Relaxed structures: amorphous Si91Al9 oxynitride with 48% N

A learned potential made each cell by melting and quenching, and DFT then relaxed it at 0 K.

A cell of the glass, with its volume free (Al4N30O33Si36), relaxed in r2SCAN+rVV10:
103
Lattice="10.9645 0 0 0 10.9645 0 0 0 10.9645" pbc="T T T"
N 6.156 0.527 0.15
N 1.892 1.155 0.308
O 3.691 5.87 0.295
N 9.622 7.912 0.34
O 10.035 2.799 0.473
Si 4.632 4.446 0.486
O 10.226 5.484 0.529
Si 0.169 4.019 0.578
O 8.703 10.827 0.643
Si 9.731 9.577 0.689
N 3.637 3.133 0.786
Si 2.794 7.34 0.929
Si 5.243 0.377 1.42
Si 7.3 5.331 1.368
N 1.421 6.712 1.618
N 3.807 10.425 1.588
N 5.652 5.028 1.669
Al 10.558 7.009 1.67
Si 2.354 0.469 1.796
O 7.998 3.982 1.998
N 1.103 4.017 2.056
O 3.589 7.963 2.203
Si 2.665 3.231 2.257
O 7.701 6.574 2.314
O 9.92 9.387 2.321
O 1.089 10.731 2.518
Si 1.812 5.461 2.769
N 2.804 1.708 2.944
O 5.411 0.902 2.964
Si 4.072 9.324 2.987
N 3.313 4.584 3.063
Si 4.999 4.858 3.243
Si 10.857 10.097 3.397
N 10.004 6.868 3.457
Si 7.675 3.643 3.57
O 5.485 8.823 3.675
Si 8.403 6.501 3.785
Si 4.012 0.965 3.919
N 5.971 3.545 3.905
O 8.419 2.278 4.027
O 1.476 6.191 4.161
N 5.02 6.192 4.243
O 0.701 8.878 4.225
N 3.408 10.358 4.206
O 8.192 4.981 4.371
Si 0.261 7.213 4.545
N 10.09 0.066 4.595
O 7.534 7.521 4.708
Si 5.895 7.603 4.697
Si 9.705 1.713 4.833
O 10.845 2.9 4.88
O 4.402 1.795 5.262
Al 2.093 9.783 5.308
Si 5.525 2.937 5.452
O 2.713 8.304 5.823
Si 4.442 5.945 5.868
N 0.246 7.069 6.207
N 5.288 7.366 6.3
O 1.038 10.65 6.349
N 5.081 4.416 6.387
O 2.914 5.914 6.397
Si 10.401 10.793 6.404
Si 10.784 3.231 6.515
N 9.731 1.551 6.637
N 6.845 2.64 6.575
Si 1.911 7.176 6.609
O 9.551 4.36 6.695
O 7.406 10.913 7.087
Si 6.518 4.14 7.171
N 1.125 3.692 7.325
N 9.676 9.494 7.362
Al 7.992 1.51 7.529
Al 10.571 7.86 7.732
O 7.008 8.404 7.803
Si 5.449 7.974 7.861
Si 8.015 9.678 7.904
O 1.577 7.894 8.115
Si 9.197 4.964 8.154
N 7.414 5.066 8.175
O 4.149 8.906 8.213
Si 1.966 3.953 8.682
O 2.821 5.394 8.832
N 9.709 6.494 8.771
O 3.091 2.739 9.047
Si 2.67 9.009 8.98
N 5.276 6.712 9.064
N 2.01 10.457 9.065
O 9.658 3.793 9.164
O 10.882 1.295 9.44
N 8.204 1.616 9.422
Si 6.489 5.584 9.532
O 7.873 9.92 9.505
Si 3.67 6.458 9.66
Si 9.679 2.316 9.895
Si 0.972 0.205 10.087
O 5.506 4.363 10.081
N 1.3 3.793 10.302
N 2.938 7.89 10.296
Si 7.648 0.308 10.416
Si 9.275 6.533 10.433
Si 2.526 2.571 10.563
N 7.677 5.839 10.73
O 0.135 10.072 10.963

A cell of the glass, with its volume free (Al4N30O33Si36), relaxed in r2SCAN+rVV10:
103
Lattice="10.7039 0 0 0 10.7039 0 0 0 10.7039" pbc="T T T"
N 9.621 1.092 0.01
O 7.795 7.533 0.059
Si 8.53 10.459 0.101
O 0.744 9.944 0.168
O 1.638 1.649 0.6
N 4.21 0.339 0.73
N 3.396 8.744 0.772
Si 0.337 0.691 0.86
Si 3.053 7.11 0.866
N 6.077 4.054 1.009
O 3.237 4.325 1.153
Si 1.674 4.768 1.331
Si 8.003 7.968 1.605
N 8.562 9.613 1.634
Si 4.698 4.785 1.719
N 1.602 6.528 1.785
N 4.433 6.51 1.756
O 9.302 7.038 1.889
Si 3.66 9.951 1.956
O 10.568 0.589 2.424
Si 0.081 7.213 2.487
Si 6.853 3.506 2.562
O 1.153 3.886 2.57
O 6.762 7.658 2.596
O 2.394 10.628 2.764
N 7.291 1.952 2.86
Si 9.665 10.014 2.928
Si 5.16 7.526 2.977
N 5.228 4.159 3.223
O 8.048 4.624 3.158
N 0.108 8.751 3.281
N 4.476 9.116 3.266
N 10.626 6.089 3.765
Si 2.171 0.552 4.235
Si 7.463 0.986 4.174
Si 1.097 3.56 4.185
Si 9.307 4.987 4.178
N 8.73 10.355 4.345
O 10.189 3.616 4.448
Si 5.387 5.114 4.53
Si 1.416 6.216 4.477
N 4.929 6.706 4.517
O 6.25 10.651 4.515
N 2.056 2.24 4.552
Si 4.815 10.058 4.709
N 3.723 0.578 5.043
Si 0.638 8.811 4.974
N 1.981 7.656 5.105
N 1.904 4.805 5.183
N 1.075 10.427 5.322
O 6.337 4.274 5.459
O 7.644 1.763 5.58
N 8.771 5.707 5.627
Si 8.629 9.344 5.721
Al 3.816 7.488 5.842
Si 3.172 1.937 5.936
N 9.987 8.381 6.001
O 4.736 9.043 6.075
O 10.149 1.683 6.226
Si 7.538 4.849 6.395
Si 0.67 0.746 6.739
O 7.369 9.225 6.666
Si 8.659 2.117 6.761
O 4.089 2.95 6.853
Al 9.658 6.737 6.941
O 2.07 1.526 7.045
Al 2.127 5.362 6.959
O 8.26 3.641 7.137
O 6.623 5.832 7.265
N 3.587 6.404 7.266
Al 5.797 9.616 7.497
O 5.873 0.605 7.794
N 0.598 5.877 8.012
N 8.426 1.259 8.201
O 2.254 4.075 8.226
N 0.218 0.244 8.303
Si 3.762 3.379 8.441
N 8.565 7.065 8.374
O 1.318 8.514 8.529
N 10.481 3.004 8.743
Si 7.086 6.314 8.745
Si 4.214 6.212 8.845
Si 6.898 1.143 8.908
Si 0.694 4.264 9.004
O 5.017 9.21 9.029
Si 9.905 1.506 9.051
N 4.73 4.572 9.143
Si 1.215 7.043 9.206
O 5.643 6.923 9.254
Si 1.213 9.978 9.258
O 6.348 2.551 9.433
N 2.768 10.594 9.386
O 3.568 2.35 9.622
O 7.404 4.985 9.618
O 9.111 9.392 9.695
Si 9.113 7.79 9.764
N 2.809 6.643 9.902
Si 6.166 4.021 10.012
O 7.072 0.189 10.247
O 10.612 7.241 10.214
Si 4.019 9.723 10.157
Si 3.006 1.17 10.518
O 0.945 4.608 10.6

A cell of the glass, with its volume free (Al3N29O31Si35), relaxed in r2SCAN+rVV10:
98
Lattice="10.4713 0 0 0 10.4713 0 0 0 10.4713" pbc="T T T"
Si 6.559 1.563 0.018
O 3.651 9.968 0.045
Al 4.394 3.007 0.103
N 8.939 4.228 0.091
O 9.711 1.751 0.173
O 9.631 9.5 0.316
Si 10.409 5.314 0.358
Si 0.164 8.237 0.541
Si 10.061 0.446 0.973
N 6.177 3.008 0.954
O 3.145 7.604 0.985
Si 4.662 0.209 1.05
N 3.852 4.693 1.087
N 6.448 0.331 1.247
O 1.197 0.569 1.21
Si 7.578 4.102 1.228
Si 2.155 4.614 1.239
Al 6.739 7.393 1.547
N 3.856 1.766 1.581
N 6.769 5.539 1.55
O 1.641 3.137 1.81
Si 2.147 1.635 1.983
N 0.902 5.595 1.958
Si 5.121 5.311 2.078
O 0.464 8.145 2.14
O 9.087 0.432 2.274
O 8.205 3.056 2.361
O 5.052 6.995 2.445
Si 3.72 8.02 2.44
Si 7.567 10.293 2.431
N 4.155 9.684 2.542
Si 5.037 2.572 2.639
N 7.498 8.604 2.719
Si 1.005 6.904 3.112
N 5.037 4.111 3.319
N 2.105 1.093 3.596
N 2.634 7.477 3.644
Si 3.692 0.254 3.851
Si 8.423 3.247 3.939
O 8.763 4.831 3.906
N 4.977 1.443 3.956
N 7.432 0.245 4.199
O 9.777 2.144 4.284
Si 7.701 8.917 4.404
Si 1.011 1.962 4.625
N 0.124 6.706 4.628
N 7.009 2.954 4.877
O 1.824 3.329 4.917
Si 6.347 1.363 5.018
Si 5.642 4.22 4.953
N 9.261 9.096 5.029
Al 9.18 0.438 5.124
Si 9.415 5.609 5.144
N 6.093 5.716 5.246
Si 2.825 8.247 5.21
N 3.478 9.876 5.292
O 6.642 8.317 5.429
O 1.334 8.801 5.499
Si 10.381 8.075 5.743
O 4.353 3.79 5.906
N 0.753 0.965 6.021
O 9.953 4.313 5.966
O 8.454 6.546 6.099
Si 2.852 3.315 6.225
Si 6.748 6.844 6.168
Si 2.442 0.294 6.401
O 3.457 7.293 6.351
O 6.089 1.019 6.596
O 3.111 1.744 6.638
N 8.658 0.891 6.806
N 1.856 4.198 7.329
Si 10.163 1.252 7.44
Si 0.156 4.203 7.426
N 0.114 7.979 7.52
Si 7.262 0.756 7.749
N 5.94 7.186 7.682
O 2.313 9.833 7.698
Si 4.243 7.01 7.768
N 10.086 2.795 8.21
O 9.953 5.446 8.207
Si 0.95 9.239 8.361
O 0.096 0.143 8.539
O 3.666 5.683 8.474
O 8.217 7.639 8.54
O 6.831 9.82 8.472
Si 9.652 6.984 8.602
Si 2.588 4.527 8.846
O 3.896 8.129 8.871
Si 6.747 8.211 8.851
N 7.579 1.873 9.157
O 3.437 3.22 9.199
Si 9.066 2.762 9.584
N 1.397 8.637 9.88
O 5.056 1.311 9.962
N 1.432 4.76 10.119
Si 3.045 8.548 10.143
N 9.919 6.867 10.331
O 6.394 8.027 10.423
